Relaxed structures from a DFT study of Co at the Σ13 (510)[001] symmetric tilt grain boundary in fcc Cu

They can include metastable forms and reference structures, such as a clean host or a free molecule. Learned potentials proposed many of the starting structures, and made any amorphous part.

A bicrystal and its third vector (CoCu203, net moment 2 μB), relaxed in r2SCAN:
204
Lattice="10.727 0 0 0 9.1162 0 0 -0.0001 24.341" pbc="T T T"
Cu 2.686 0.601 0.001
Cu 6.262 0.6 0.001
Cu 9.837 0.6 0.001
Cu 0.898 4.285 0.001
Cu 4.475 4.285 0.001
Cu 8.05 4.285 0.001
Cu 2.686 6.124 0.001
Cu 6.262 6.125 0.001
Cu 9.838 6.125 0.001
Cu 0.899 7.96 0.001
Cu 4.474 7.96 0.001
Cu 8.05 7.96 0.001
Cu 2.686 2.713 1.159
Cu 6.262 2.712 1.159
Cu 9.837 2.712 1.159
Cu 0.898 0.911 1.522
Cu 4.474 0.911 1.522
Cu 8.05 0.91 1.522
Cu 2.686 8.119 1.774
Cu 6.262 8.119 1.774
Cu 9.838 8.119 1.774
Cu 0.898 6.393 1.905
Cu 4.474 6.393 1.905
Cu 8.05 6.393 1.905
Cu 2.686 4.804 2.251
Cu 6.262 4.804 2.25
Cu 9.838 4.804 2.25
Cu 0.899 3.073 2.754
Cu 4.474 3.073 2.754
Cu 8.05 3.073 2.755
Cu 2.686 1.211 3.161
Cu 6.262 1.211 3.162
Cu 9.838 1.211 3.162
Cu 0.899 8.514 3.495
Cu 4.474 8.514 3.495
Cu 8.05 8.514 3.495
Cu 2.686 6.784 3.817
Cu 6.262 6.784 3.816
Cu 9.838 6.784 3.816
Cu 0.899 5.114 4.12
Cu 4.474 5.114 4.12
Cu 8.05 5.114 4.12
Cu 2.686 3.379 4.462
Cu 6.261 3.379 4.462
Cu 9.839 3.379 4.462
Cu 0.9 1.585 4.84
Cu 4.473 1.585 4.84
Cu 8.05 1.585 4.84
Cu 2.686 8.914 5.225
Cu 6.262 8.913 5.224
Cu 9.838 8.913 5.224
Cu 0.899 7.159 5.603
Cu 4.474 7.159 5.603
Cu 8.05 7.159 5.602
Cu 2.687 5.421 5.938
Cu 6.261 5.421 5.935
Cu 9.839 5.421 5.935
Cu 0.899 3.692 6.239
Cu 4.474 3.692 6.239
Cu 8.05 3.692 6.237
Cu 2.687 1.955 6.572
Cu 6.262 1.954 6.569
Cu 9.838 1.954 6.568
Cu 0.899 0.201 6.946
Cu 4.474 0.201 6.946
Cu 8.05 0.2 6.946
Cu 2.687 7.529 7.332
Cu 6.262 7.528 7.33
Cu 9.838 7.528 7.33
Cu 0.899 5.734 7.713
Cu 4.474 5.734 7.713
Cu 8.05 5.733 7.708
Cu 2.687 4 8.059
Cu 6.261 3.999 8.054
Cu 9.839 3.999 8.054
Cu 0.899 2.329 8.357
Cu 4.474 2.329 8.357
Cu 8.05 2.329 8.355
Cu 2.687 0.6 8.679
Cu 6.263 0.599 8.675
Cu 9.837 0.599 8.675
Cu 0.899 7.904 9.008
Cu 4.475 7.904 9.009
Cu 8.05 7.9 9.008
Cu 2.687 6.04 9.421
Cu 6.264 6.04 9.415
Cu 9.836 6.041 9.415
Cu 0.898 4.308 9.931
Cu 4.475 4.308 9.931
Cu 8.05 4.308 9.92
Cu 2.687 2.72 10.273
Cu 6.265 2.716 10.266
Cu 9.835 2.716 10.266
Cu 0.897 0.992 10.397
Cu 4.476 0.992 10.397
Cu 8.05 0.991 10.397
Cu 6.264 8.202 10.648
Cu 9.837 8.202 10.648
Cu 2.687 8.202 10.653
Cu 0.894 6.406 11.012
Cu 4.479 6.406 11.012
Cu 8.05 6.398 11.014
Cu 6.267 1.149 12.172
Cu 9.833 1.149 12.172
Cu 2.687 1.153 12.172
Cu 0.892 2.976 12.172
Cu 4.482 2.976 12.172
Cu 8.05 2.989 12.171
Co 2.687 4.841 12.17
Cu 6.257 4.827 12.171
Cu 9.843 4.826 12.173
Cu 0.896 8.515 12.172
Cu 4.477 8.515 12.172
Cu 8.05 8.508 12.171
Cu 0.895 6.406 13.331
Cu 4.479 6.406 13.331
Cu 8.05 6.398 13.33
Cu 2.687 8.202 13.69
Cu 6.264 8.202 13.695
Cu 9.837 8.202 13.695
Cu 0.897 0.992 13.946
Cu 4.476 0.992 13.946
Cu 8.05 0.99 13.947
Cu 2.687 2.72 14.07
Cu 6.265 2.716 14.077
Cu 9.835 2.716 14.077
Cu 0.898 4.308 14.412
Cu 4.475 4.308 14.412
Cu 8.05 4.308 14.423
Cu 2.687 6.04 14.922
Cu 6.264 6.04 14.928
Cu 9.836 6.04 14.928
Cu 0.899 7.903 15.334
Cu 4.475 7.903 15.334
Cu 8.05 7.9 15.335
Cu 2.687 0.6 15.664
Cu 6.263 0.599 15.668
Cu 9.837 0.599 15.668
Cu 0.899 2.329 15.986
Cu 4.474 2.329 15.986
Cu 8.05 2.329 15.988
Cu 2.687 4 16.284
Cu 6.261 3.998 16.289
Cu 9.839 3.998 16.289
Cu 0.899 5.734 16.631
Cu 4.474 5.734 16.631
Cu 8.05 5.733 16.635
Cu 2.687 7.528 17.01
Cu 6.262 7.528 17.013
Cu 9.838 7.528 17.013
Cu 0.899 0.2 17.396
Cu 4.474 0.2 17.397
Cu 8.05 0.199 17.397
Cu 2.686 1.955 17.771
Cu 6.262 1.954 17.774
Cu 9.838 1.954 17.774
Cu 0.899 3.692 18.104
Cu 4.473 3.692 18.104
Cu 8.05 3.691 18.106
Cu 2.686 5.42 18.406
Cu 6.261 5.42 18.408
Cu 9.839 5.42 18.408
Cu 0.899 7.158 18.74
Cu 4.474 7.158 18.74
Cu 8.05 7.159 18.741
Cu 2.686 8.914 19.118
Cu 6.262 8.913 19.119
Cu 9.838 8.913 19.119
Cu 0.899 1.585 19.503
Cu 4.473 1.585 19.503
Cu 8.05 1.584 19.503
Cu 2.686 3.379 19.881
Cu 6.261 3.379 19.881
Cu 9.839 3.379 19.881
Cu 0.899 5.113 20.223
Cu 4.474 5.113 20.223
Cu 8.05 5.114 20.223
Cu 2.686 6.784 20.526
Cu 6.262 6.783 20.527
Cu 9.838 6.783 20.527
Cu 0.899 8.513 20.848
Cu 4.474 8.513 20.848
Cu 8.05 8.513 20.848
Cu 2.686 1.211 21.182
Cu 6.262 1.211 21.181
Cu 9.838 1.211 21.181
Cu 0.899 3.073 21.589
Cu 4.474 3.073 21.589
Cu 8.05 3.073 21.588
Cu 2.686 4.804 22.092
Cu 6.262 4.804 22.092
Cu 9.838 4.804 22.092
Cu 0.898 6.393 22.438
Cu 4.474 6.393 22.438
Cu 8.05 6.393 22.438
Cu 2.686 8.118 22.569
Cu 6.262 8.119 22.569
Cu 9.838 8.119 22.569
Cu 0.898 0.911 22.821
Cu 4.474 0.911 22.821
Cu 8.05 0.91 22.821
Cu 2.686 2.712 23.184
Cu 6.262 2.712 23.184
Cu 9.837 2.712 23.184

A bicrystal and its third vector (Cu204), relaxed in r2SCAN:
204
Lattice="10.727 0 0 0 9.1162 0 0 0 24.3483" pbc="T T T"
Cu 2.682 0.599 0
Cu 6.257 0.599 0
Cu 9.833 0.599 0
Cu 0.894 4.282 0
Cu 4.47 4.282 0
Cu 8.045 4.282 0
Cu 2.682 6.122 0
Cu 6.257 6.122 0
Cu 9.833 6.122 0
Cu 0.894 7.959 0
Cu 4.47 7.959 0
Cu 8.045 7.959 0
Cu 2.682 2.711 1.158
Cu 6.257 2.711 1.158
Cu 9.833 2.711 1.158
Cu 0.894 0.909 1.521
Cu 4.47 0.909 1.521
Cu 8.045 0.909 1.521
Cu 2.682 8.118 1.773
Cu 6.257 8.118 1.773
Cu 9.833 8.118 1.773
Cu 0.894 6.392 1.904
Cu 4.47 6.392 1.904
Cu 8.045 6.392 1.904
Cu 2.682 4.802 2.251
Cu 6.257 4.802 2.251
Cu 9.833 4.802 2.251
Cu 0.894 3.071 2.755
Cu 4.47 3.071 2.755
Cu 8.045 3.071 2.755
Cu 2.682 1.211 3.162
Cu 6.257 1.211 3.162
Cu 9.833 1.211 3.162
Cu 0.894 8.514 3.495
Cu 4.47 8.514 3.495
Cu 8.045 8.514 3.495
Cu 2.682 6.784 3.816
Cu 6.257 6.784 3.816
Cu 9.833 6.784 3.816
Cu 0.894 5.114 4.119
Cu 4.47 5.114 4.119
Cu 8.045 5.114 4.119
Cu 2.682 3.379 4.463
Cu 6.257 3.379 4.463
Cu 9.833 3.379 4.463
Cu 0.894 1.585 4.842
Cu 4.47 1.585 4.842
Cu 8.045 1.585 4.842
Cu 2.682 8.914 5.225
Cu 6.257 8.914 5.225
Cu 9.833 8.914 5.225
Cu 0.894 7.16 5.602
Cu 4.47 7.16 5.602
Cu 8.045 7.16 5.602
Cu 2.682 5.423 5.935
Cu 6.257 5.423 5.935
Cu 9.833 5.423 5.935
Cu 0.894 3.694 6.239
Cu 4.47 3.694 6.239
Cu 8.045 3.694 6.239
Cu 2.682 1.956 6.572
Cu 6.257 1.956 6.572
Cu 9.833 1.956 6.572
Cu 0.894 0.202 6.949
Cu 4.47 0.202 6.949
Cu 8.045 0.202 6.949
Cu 2.682 7.531 7.332
Cu 6.257 7.531 7.332
Cu 9.833 7.531 7.332
Cu 0.894 5.737 7.711
Cu 4.47 5.737 7.711
Cu 8.045 5.737 7.711
Cu 2.682 4.003 8.055
Cu 6.257 4.003 8.055
Cu 9.833 4.003 8.055
Cu 0.894 2.332 8.358
Cu 4.47 2.332 8.358
Cu 8.045 2.332 8.358
Cu 2.682 0.603 8.679
Cu 6.257 0.603 8.679
Cu 9.833 0.603 8.679
Cu 0.894 7.906 9.012
Cu 4.47 7.906 9.012
Cu 8.045 7.906 9.012
Cu 2.682 6.045 9.419
Cu 6.257 6.045 9.419
Cu 9.833 6.045 9.419
Cu 0.894 4.314 9.923
Cu 4.47 4.314 9.923
Cu 8.045 4.314 9.923
Cu 2.682 2.724 10.27
Cu 6.257 2.724 10.27
Cu 9.833 2.724 10.27
Cu 0.894 0.999 10.401
Cu 4.47 0.999 10.401
Cu 8.045 0.999 10.401
Cu 2.682 8.207 10.653
Cu 6.257 8.207 10.653
Cu 9.833 8.207 10.653
Cu 0.894 6.406 11.016
Cu 4.47 6.406 11.016
Cu 8.045 6.406 11.016
Cu 2.682 1.157 12.174
Cu 6.257 1.157 12.174
Cu 9.833 1.157 12.174
Cu 0.894 2.994 12.174
Cu 4.47 2.994 12.174
Cu 8.045 2.994 12.174
Cu 2.682 4.834 12.174
Cu 6.257 4.834 12.174
Cu 9.833 4.834 12.174
Cu 0.894 8.518 12.174
Cu 4.47 8.518 12.174
Cu 8.045 8.518 12.174
Cu 0.894 6.406 13.332
Cu 4.47 6.406 13.332
Cu 8.045 6.406 13.332
Cu 2.682 8.207 13.695
Cu 6.257 8.207 13.695
Cu 9.833 8.207 13.695
Cu 0.894 0.999 13.948
Cu 4.47 0.999 13.948
Cu 8.045 0.999 13.948
Cu 2.682 2.724 14.078
Cu 6.257 2.724 14.078
Cu 9.833 2.724 14.078
Cu 0.894 4.314 14.425
Cu 4.47 4.314 14.425
Cu 8.045 4.314 14.425
Cu 2.682 6.045 14.929
Cu 6.257 6.045 14.929
Cu 9.833 6.045 14.929
Cu 0.894 7.906 15.336
Cu 4.47 7.906 15.336
Cu 8.045 7.906 15.336
Cu 2.682 0.603 15.669
Cu 6.257 0.603 15.669
Cu 9.833 0.603 15.669
Cu 0.894 2.332 15.99
Cu 4.47 2.332 15.99
Cu 8.045 2.332 15.99
Cu 2.682 4.003 16.293
Cu 6.257 4.003 16.293
Cu 9.833 4.003 16.293
Cu 0.894 5.737 16.637
Cu 4.47 5.737 16.637
Cu 8.045 5.737 16.637
Cu 2.682 7.531 17.016
Cu 6.257 7.531 17.016
Cu 9.833 7.531 17.016
Cu 0.894 0.202 17.399
Cu 4.47 0.202 17.399
Cu 8.045 0.202 17.399
Cu 2.682 1.956 17.777
Cu 6.257 1.956 17.777
Cu 9.833 1.956 17.777
Cu 0.894 3.694 18.11
Cu 4.47 3.694 18.11
Cu 8.045 3.694 18.11
Cu 2.682 5.423 18.413
Cu 6.257 5.423 18.413
Cu 9.833 5.423 18.413
Cu 0.894 7.16 18.746
Cu 4.47 7.16 18.746
Cu 8.045 7.16 18.746
Cu 2.682 8.914 19.123
Cu 6.257 8.914 19.123
Cu 9.833 8.914 19.123
Cu 0.894 1.585 19.506
Cu 4.47 1.585 19.506
Cu 8.045 1.585 19.506
Cu 2.682 3.379 19.885
Cu 6.257 3.379 19.885
Cu 9.833 3.379 19.885
Cu 0.894 5.114 20.229
Cu 4.47 5.114 20.229
Cu 8.045 5.114 20.229
Cu 2.682 6.784 20.533
Cu 6.257 6.784 20.533
Cu 9.833 6.784 20.533
Cu 0.894 8.514 20.853
Cu 4.47 8.514 20.853
Cu 8.045 8.514 20.853
Cu 2.682 1.211 21.186
Cu 6.257 1.211 21.186
Cu 9.833 1.211 21.186
Cu 0.894 3.071 21.593
Cu 4.47 3.071 21.593
Cu 8.045 3.071 21.593
Cu 2.682 4.802 22.097
Cu 6.257 4.802 22.097
Cu 9.833 4.802 22.097
Cu 0.894 6.392 22.444
Cu 4.47 6.392 22.444
Cu 8.045 6.392 22.444
Cu 2.682 8.118 22.575
Cu 6.257 8.118 22.575
Cu 9.833 8.118 22.575
Cu 0.894 0.909 22.827
Cu 4.47 0.909 22.827
Cu 8.045 0.909 22.827
Cu 2.682 2.711 23.19
Cu 6.257 2.711 23.19
Cu 9.833 2.711 23.19

A bicrystal and its third vector (CoCu67, net moment 2 μB), relaxed in r2SCAN:
68
Lattice="3.5757 0 0 0 9.1162 -0.0001 0 -0.0003 24.3377" pbc="T T T"
Cu 2.684 0.604 0
Cu 0.896 4.29 0.005
Cu 2.684 6.128 0
Cu 0.896 7.964 0
Cu 2.684 2.715 1.159
Cu 0.896 0.913 1.522
Cu 2.684 8.122 1.774
Cu 0.896 6.397 1.905
Cu 2.684 4.807 2.25
Cu 0.896 3.076 2.754
Cu 2.684 1.214 3.161
Cu 0.896 8.516 3.495
Cu 2.684 6.787 3.816
Cu 0.896 5.116 4.119
Cu 2.684 3.382 4.462
Cu 0.896 1.589 4.839
Cu 2.684 8.917 5.223
Cu 0.896 7.16 5.602
Cu 2.684 5.423 5.937
Cu 0.896 3.695 6.239
Cu 2.684 1.959 6.568
Cu 0.896 0.204 6.943
Cu 2.685 7.531 7.329
Cu 0.897 5.735 7.711
Cu 2.685 4.001 8.06
Cu 0.897 2.332 8.355
Cu 2.685 0.603 8.672
Cu 0.897 7.906 9.003
Cu 2.685 6.043 9.415
Cu 0.897 4.308 9.937
Cu 2.685 2.716 10.268
Cu 0.897 0.989 10.392
Cu 2.685 8.203 10.646
Cu 0.898 6.409 11.009
Cu 2.686 1.147 12.169
Cu 0.899 2.967 12.169
Co 2.688 4.838 12.172
Cu 0.898 8.514 12.169
Cu 0.899 6.41 13.331
Cu 2.686 8.204 13.693
Cu 0.898 0.989 13.947
Cu 2.686 2.716 14.071
Cu 0.898 4.308 14.402
Cu 2.686 6.043 14.924
Cu 0.898 7.906 15.336
Cu 2.685 0.603 15.667
Cu 0.898 2.332 15.983
Cu 2.686 4.001 16.279
Cu 0.898 5.735 16.628
Cu 2.685 7.531 17.01
Cu 0.897 0.204 17.396
Cu 2.685 1.959 17.771
Cu 0.897 3.695 18.1
Cu 2.685 5.423 18.402
Cu 0.897 7.161 18.737
Cu 2.685 8.917 19.117
Cu 0.897 1.589 19.501
Cu 2.685 3.382 19.877
Cu 0.897 5.116 20.219
Cu 2.685 6.787 20.522
Cu 0.897 8.516 20.844
Cu 2.684 1.215 21.179
Cu 0.897 3.077 21.585
Cu 2.685 4.808 22.089
Cu 0.897 6.397 22.434
Cu 2.684 8.122 22.565
Cu 0.896 0.914 22.818
Cu 2.684 2.717 23.181

A bicrystal and its third vector (Cu68), relaxed in r2SCAN:
68
Lattice="3.5757 0 0 0 9.1162 0 0 0 24.3483" pbc="T T T"
Cu 2.682 0.597 0
Cu 0.894 4.281 0
Cu 2.682 6.122 0
Cu 0.894 7.957 0
Cu 2.682 2.709 1.158
Cu 0.894 0.908 1.521
Cu 2.682 8.117 1.774
Cu 0.894 6.391 1.905
Cu 2.682 4.801 2.251
Cu 0.894 3.07 2.755
Cu 2.682 1.21 3.162
Cu 0.894 8.513 3.495
Cu 2.682 6.783 3.816
Cu 0.894 5.113 4.119
Cu 2.682 3.378 4.463
Cu 0.894 1.585 4.842
Cu 2.682 8.914 5.225
Cu 0.894 7.16 5.603
Cu 2.682 5.422 5.935
Cu 0.894 3.694 6.239
Cu 2.682 1.956 6.572
Cu 0.894 0.202 6.949
Cu 2.682 7.531 7.332
Cu 0.894 5.738 7.711
Cu 2.682 4.003 8.055
Cu 0.894 2.333 8.358
Cu 2.682 0.603 8.679
Cu 0.894 7.906 9.012
Cu 2.682 6.046 9.419
Cu 0.894 4.315 9.924
Cu 2.682 2.725 10.269
Cu 0.894 0.999 10.4
Cu 2.682 8.208 10.653
Cu 0.894 6.407 11.016
Cu 2.682 1.159 12.174
Cu 0.894 2.995 12.174
Cu 2.682 4.835 12.174
Cu 0.894 8.519 12.174
Cu 0.894 6.407 13.332
Cu 2.682 8.208 13.695
Cu 0.894 0.999 13.948
Cu 2.682 2.725 14.079
Cu 0.894 4.315 14.425
Cu 2.682 6.046 14.929
Cu 0.894 7.906 15.336
Cu 2.682 0.603 15.669
Cu 0.894 2.333 15.99
Cu 2.682 4.003 16.294
Cu 0.894 5.738 16.637
Cu 2.682 7.531 17.016
Cu 0.894 0.202 17.399
Cu 2.682 1.956 17.777
Cu 0.894 3.694 18.11
Cu 2.682 5.422 18.413
Cu 0.894 7.16 18.746
Cu 2.682 8.914 19.123
Cu 0.894 1.585 19.506
Cu 2.682 3.378 19.885
Cu 0.894 5.113 20.229
Cu 2.682 6.783 20.532
Cu 0.894 8.513 20.853
Cu 2.682 1.21 21.186
Cu 0.894 3.07 21.593
Cu 2.682 4.801 22.098
Cu 0.894 6.391 22.444
Cu 2.682 8.117 22.575
Cu 0.894 0.908 22.827
Cu 2.682 2.709 23.19
